Relaxed structures: P-4m2 InGaP2(001) [zincblende (100)] on P63mc ZnS(10-10) [4H polytype]

6 cells of InGaP2(001) on 2 of ZnS(10-10), with [100] along [1-210]; the film is strained by +3.9% and −4.7% in the plane and +0.5% along its normal. The learned potential PET-MAD placed the film on the substrate, for up to three pairs of terminations. DFT then relaxed up to 6 Å on each side of the interface, with the rest of the substrate held and the rest of the film rigid, and the same atoms of each slab alone.

The strained slab of P-4m2 InGaP2(001) [zincblende (100)] alone (24 Ga, 24 In and 48 P atoms), relaxed in r2SCAN+rVV10:
96
Lattice="-7.5918 0 0 -3.7959 -12.425 0 0 0 34.56" pbc="T T F"
Ga -4.209 -9.694 6.945
Ga -8.005 -5.553 6.945
Ga -4.208 -1.412 6.945
P -4.207 -11.888 6.982
P -8.005 -11.644 6.981
P -8.003 -7.747 6.98
P -4.21 -7.5 6.981
P -4.206 -3.605 6.982
P -8.005 -3.36 6.981
In -9.902 -11.765 8.707
In -6.107 -11.765 8.704
In -9.902 -7.624 8.703
In -6.108 -7.624 8.706
In -6.106 -3.483 8.704
In -2.311 -3.483 8.707
P -9.895 -9.694 10.19
P -6.111 -9.695 10.19
P -6.099 -5.553 10.19
P -2.315 -5.555 10.19
P -6.111 -1.413 10.19
P -2.303 -1.411 10.19
Ga -8.002 -9.693 11.56
Ga -4.206 -9.693 11.56
Ga -8.002 -5.551 11.56
Ga -4.206 -5.551 11.56
Ga -8.002 -1.41 11.56
Ga -4.206 -1.41 11.56
P -8.005 -11.764 12.807
P -4.209 -11.764 12.807
P -8.005 -7.623 12.807
P -4.209 -7.623 12.807
P -8.005 -3.481 12.807
P -4.209 -3.481 12.807
In -9.903 -11.763 14.442
In -6.107 -11.763 14.442
In -9.903 -7.622 14.442
In -6.107 -7.622 14.442
In -6.107 -3.48 14.442
In -2.311 -3.48 14.442
P -9.901 -9.693 15.917
P -6.105 -9.693 15.917
P -6.105 -5.552 15.917
P -2.309 -5.552 15.917
P -6.105 -1.41 15.917
P -2.309 -1.41 15.917
Ga -8.002 -9.693 17.295
Ga -4.206 -9.693 17.295
Ga -8.002 -5.551 17.295
Ga -4.206 -5.551 17.295
Ga -8.002 -1.41 17.295
Ga -4.206 -1.41 17.295
P -8.005 -11.764 18.543
P -4.209 -11.764 18.543
P -8.005 -7.623 18.543
P -4.209 -7.623 18.543
P -8.005 -3.481 18.543
P -4.209 -3.481 18.543
In -9.903 -11.763 20.177
In -6.107 -11.763 20.177
In -9.903 -7.622 20.177
In -6.107 -7.622 20.177
In -6.107 -3.48 20.177
In -2.311 -3.48 20.177
P -9.901 -9.693 21.653
P -6.105 -9.693 21.653
P -6.105 -5.552 21.653
P -2.309 -5.552 21.653
P -6.105 -1.41 21.653
P -2.309 -1.41 21.653
Ga -8.002 -9.693 23.03
Ga -4.206 -9.693 23.03
Ga -8.002 -5.551 23.03
Ga -4.206 -5.551 23.03
Ga -8.002 -1.41 23.03
Ga -4.206 -1.41 23.03
P -8.007 -11.76 24.265
P -4.209 -11.766 24.265
P -8.005 -7.625 24.265
P -4.211 -7.618 24.265
P -8.007 -3.477 24.265
P -4.209 -3.483 24.265
In -9.9 -11.76 25.912
In -6.106 -11.761 25.91
In -9.901 -7.619 25.91
In -6.104 -7.619 25.912
In -6.106 -3.477 25.91
In -2.308 -3.477 25.912
P -10.169 -9.689 27.472
P -5.829 -9.69 27.473
P -6.374 -5.547 27.472
P -2.033 -5.548 27.473
P -5.829 -1.407 27.473
P -2.578 -1.405 27.472
Ga -7.999 -9.691 27.615
Ga -4.203 -5.55 27.615
Ga -7.999 -1.408 27.615

The interface (24 Ga, 24 In, 48 P, 48 S and 48 Zn atoms), relaxed in r2SCAN+rVV10:
192
Lattice="-7.5918 0 0 -3.7959 -12.425 0 0 0 57.6" pbc="T T F"
S -7.597 -11.805 7.213
S -3.801 -11.805 7.213
Zn -7.592 -9.761 7.893
Zn -3.797 -9.761 7.893
S -5.695 -2.471 8.345
S -1.9 -2.471 8.345
Zn -5.699 -0.192 8.274
Zn -1.903 -0.192 8.274
S -9.492 -8.589 8.439
S -5.696 -8.589 8.439
Zn -9.495 -6.417 9.018
Zn -5.699 -6.417 9.018
Zn -7.593 -2.882 9.488
Zn -3.797 -2.882 9.488
S -7.596 -5.396 9.596
S -3.8 -5.396 9.596
S -9.491 -11.731 10.591
S -5.695 -11.731 10.591
Zn -9.491 -9.446 10.724
Zn -5.695 -9.446 10.724
S -7.593 -8.556 11.734
S -3.797 -8.556 11.734
Zn -7.593 -0.015 11.742
Zn -3.797 -0.015 11.742
Zn -7.592 -6.229 11.805
Zn -3.796 -6.229 11.805
S -7.592 -2.344 11.767
S -3.796 -2.344 11.767
S -5.694 -5.436 12.847
S -1.898 -5.436 12.847
Zn -5.694 -3.106 12.847
Zn -1.898 -3.106 12.847
S -7.592 -11.649 13.943
S -3.796 -11.649 13.943
Zn -7.592 -9.318 13.943
Zn -3.796 -9.318 13.943
S -9.49 -8.539 15.039
S -5.694 -8.539 15.039
Zn -9.49 -6.216 15.039
Zn -5.694 -6.216 15.039
S -5.694 -2.327 15.039
S -1.898 -2.327 15.039
Zn -5.694 -0.003 15.039
Zn -1.898 -0.003 15.039
S -7.592 -5.436 16.135
S -3.796 -5.436 16.135
Zn -7.592 -3.106 16.135
Zn -3.796 -3.106 16.135
S -9.49 -11.649 17.23
S -5.694 -11.649 17.23
Zn -9.49 -9.318 17.23
Zn -5.694 -9.318 17.23
S -7.592 -8.539 18.326
S -3.796 -8.539 18.326
Zn -7.592 -6.216 18.326
Zn -3.796 -6.216 18.326
S -7.592 -2.327 18.326
S -3.796 -2.327 18.326
Zn -7.592 -0.003 18.326
Zn -3.796 -0.003 18.326
S -5.694 -5.436 19.422
S -1.898 -5.436 19.422
Zn -5.694 -3.106 19.422
Zn -1.898 -3.106 19.422
S -7.592 -11.649 20.518
S -3.796 -11.649 20.518
Zn -7.592 -9.318 20.518
Zn -3.796 -9.318 20.518
S -9.496 -8.552 21.6
S -5.692 -8.553 21.581
Zn -5.684 -6.232 21.572
Zn -1.978 -6.227 21.583
S -5.606 -2.298 21.618
S -1.84 -2.301 21.629
Zn -9.492 -12.402 21.68
Zn -5.697 -12.403 21.682
S -7.618 -5.363 22.451
S -3.844 -5.423 22.692
Zn -3.717 -3.082 22.739
Zn -7.506 -3.048 22.704
Zn -5.799 -9.376 23.744
Zn -9.395 -9.389 23.775
S -9.56 -11.702 23.963
S -5.715 -11.707 23.972
Zn -7.707 -6.424 24.435
S -3.809 -8.662 24.747
S -7.593 -8.639 24.9
Zn -3.946 -6.37 24.862
S -7.304 -2.307 24.916
S -3.577 -2.251 24.979
Zn -7.66 -12.292 25.142
Zn -0.062 -0.019 25.227
S -1.959 -5.46 25.556
S -5.941 -5.605 25.713
Zn -5.394 -3.418 25.843
Zn -1.596 -3.196 25.883
In -4.142 -9.329 27.148
In -7.94 -5.795 27.495
P -4.157 -11.783 27.687
P -7.95 -11.493 27.729
P -4.398 -3.847 28.165
P -8.187 -3.398 28.163
In -4.203 -1.452 28.16
P -8.049 -8.083 28.279
P -4.252 -7.209 28.313
Ga -9.934 -11.66 29.257
Ga -6.052 -11.686 29.25
Ga -9.94 -7.694 29.58
Ga -6.156 -7.705 29.584
Ga -2.407 -3.62 29.58
Ga -6.268 -3.498 29.576
P -2.393 -1.393 30.658
P -6.173 -1.339 30.677
P -9.979 -9.789 30.752
P -6.143 -9.806 30.752
P -6.213 -5.569 30.795
P -2.385 -5.619 30.822
In -8.079 -9.729 32.385
In -4.283 -9.729 32.385
In -8.079 -5.587 32.385
In -4.283 -5.587 32.385
In -4.283 -1.445 32.385
In -0.488 -1.445 32.385
P -8.077 -11.8 33.861
P -4.282 -11.8 33.861
P -8.077 -7.659 33.861
P -4.282 -7.659 33.861
P -8.077 -3.517 33.861
P -4.282 -3.517 33.861
Ga -9.975 -11.8 35.238
Ga -6.179 -11.8 35.238
Ga -6.179 -7.659 35.238
Ga -2.383 -7.659 35.238
Ga -6.179 -3.517 35.238
Ga -2.383 -3.517 35.238
P -9.977 -9.73 36.486
P -6.181 -9.73 36.486
P -6.181 -5.588 36.486
P -2.386 -5.588 36.486
P -6.181 -1.446 36.486
P -2.386 -1.446 36.486
In -8.079 -9.729 38.12
In -4.283 -9.729 38.12
In -8.079 -5.587 38.12
In -4.283 -5.587 38.12
In -4.283 -1.445 38.12
In -0.488 -1.445 38.12
P -8.077 -11.8 39.596
P -4.282 -11.8 39.596
P -8.077 -7.659 39.596
P -4.282 -7.659 39.596
P -8.077 -3.517 39.596
P -4.282 -3.517 39.596
Ga -9.975 -11.8 40.974
Ga -6.179 -11.8 40.974
Ga -6.179 -7.659 40.974
Ga -2.383 -7.659 40.974
Ga -6.179 -3.517 40.974
Ga -2.383 -3.517 40.974
P -9.977 -9.73 42.221
P -6.181 -9.73 42.221
P -6.181 -5.588 42.221
P -2.386 -5.588 42.221
P -6.181 -1.446 42.221
P -2.386 -1.446 42.221
In -8.079 -9.729 43.855
In -4.283 -9.729 43.855
In -8.079 -5.587 43.855
In -4.283 -5.587 43.855
In -4.283 -1.445 43.855
In -0.488 -1.445 43.855
P -4.283 -11.874 45.336
P -8.078 -11.726 45.339
P -8.079 -7.732 45.336
P -4.282 -7.584 45.339
P -4.283 -3.59 45.336
P -8.078 -3.443 45.339
Ga -9.977 -11.792 46.727
Ga -6.179 -11.793 46.728
Ga -6.181 -7.65 46.727
Ga -2.383 -7.651 46.728
Ga -6.179 -3.509 46.728
Ga -2.385 -3.509 46.727
P -5.422 -9.724 47.916
P -3.148 -9.726 47.914
P -9.218 -5.582 47.916
P -6.944 -5.584 47.914
P -5.422 -1.44 47.916
P -3.148 -1.442 47.914
In -4.278 -9.844 50.399
In -8.074 -5.702 50.399
In -4.278 -1.561 50.399

The strained slab of P-4m2 InGaP2(001) [zincblende (100)] alone (24 Ga, 24 In and 48 P atoms), relaxed in r2SCAN+rVV10:
96
Lattice="-7.5918 0 0 -3.7959 -12.425 0 0 0 35.84" pbc="T T F"
In -4.277 -9.724 6.573
In -8.073 -5.582 6.573
In -4.277 -1.441 6.574
P -4.276 -12.101 6.873
P -8.072 -11.489 6.874
P -8.073 -7.96 6.872
P -4.277 -7.347 6.873
P -4.276 -3.818 6.873
P -8.073 -3.206 6.873
Ga -9.97 -11.794 8.316
Ga -6.174 -11.795 8.315
Ga -6.175 -7.653 8.315
Ga -2.379 -7.653 8.315
Ga -6.175 -3.512 8.315
Ga -2.378 -3.511 8.316
P -9.975 -9.723 9.591
P -6.167 -9.724 9.591
P -6.179 -5.583 9.591
P -2.371 -5.582 9.591
P -6.167 -1.441 9.591
P -2.384 -1.441 9.591
In -8.071 -9.723 11.229
In -4.275 -9.723 11.229
In -8.071 -5.582 11.229
In -4.275 -5.582 11.229
In -4.275 -1.44 11.229
In -0.479 -1.44 11.229
P -8.069 -11.795 12.704
P -4.273 -11.795 12.704
P -8.069 -7.654 12.704
P -4.273 -7.654 12.704
P -8.069 -3.512 12.704
P -4.273 -3.512 12.704
Ga -9.967 -11.795 14.082
Ga -6.171 -11.795 14.082
Ga -6.171 -7.653 14.082
Ga -2.375 -7.653 14.082
Ga -6.171 -3.512 14.082
Ga -2.375 -3.512 14.082
P -9.969 -9.725 15.33
P -6.173 -9.725 15.33
P -6.173 -5.583 15.33
P -2.377 -5.583 15.33
P -6.173 -1.441 15.33
P -2.377 -1.441 15.33
In -8.071 -9.723 16.964
In -4.275 -9.723 16.964
In -8.071 -5.582 16.964
In -4.275 -5.582 16.964
In -4.275 -1.44 16.964
In -0.479 -1.44 16.964
P -8.069 -11.795 18.44
P -4.273 -11.795 18.44
P -8.069 -7.654 18.44
P -4.273 -7.654 18.44
P -8.069 -3.512 18.44
P -4.273 -3.512 18.44
Ga -9.967 -11.795 19.817
Ga -6.171 -11.795 19.817
Ga -6.171 -7.653 19.817
Ga -2.375 -7.653 19.817
Ga -6.171 -3.512 19.817
Ga -2.375 -3.512 19.817
P -9.969 -9.725 21.065
P -6.173 -9.725 21.065
P -6.173 -5.583 21.065
P -2.377 -5.583 21.065
P -6.173 -1.441 21.065
P -2.377 -1.441 21.065
In -8.071 -9.723 22.699
In -4.275 -9.723 22.699
In -8.071 -5.582 22.699
In -4.275 -5.582 22.699
In -4.275 -1.44 22.699
In -0.479 -1.44 22.699
P -4.275 -11.868 24.18
P -8.07 -11.721 24.183
P -8.071 -7.727 24.18
P -4.274 -7.579 24.183
P -4.275 -3.585 24.18
P -8.07 -3.438 24.183
Ga -9.969 -11.787 25.57
Ga -6.171 -11.787 25.571
Ga -6.173 -7.645 25.57
Ga -2.375 -7.646 25.571
Ga -6.171 -3.504 25.571
Ga -2.377 -3.504 25.57
P -5.414 -9.719 26.759
P -3.14 -9.721 26.758
P -9.21 -5.577 26.759
P -6.936 -5.579 26.758
P -5.414 -1.435 26.759
P -3.14 -1.437 26.758
In -4.27 -9.839 29.242
In -8.066 -5.697 29.242
In -4.27 -1.556 29.242
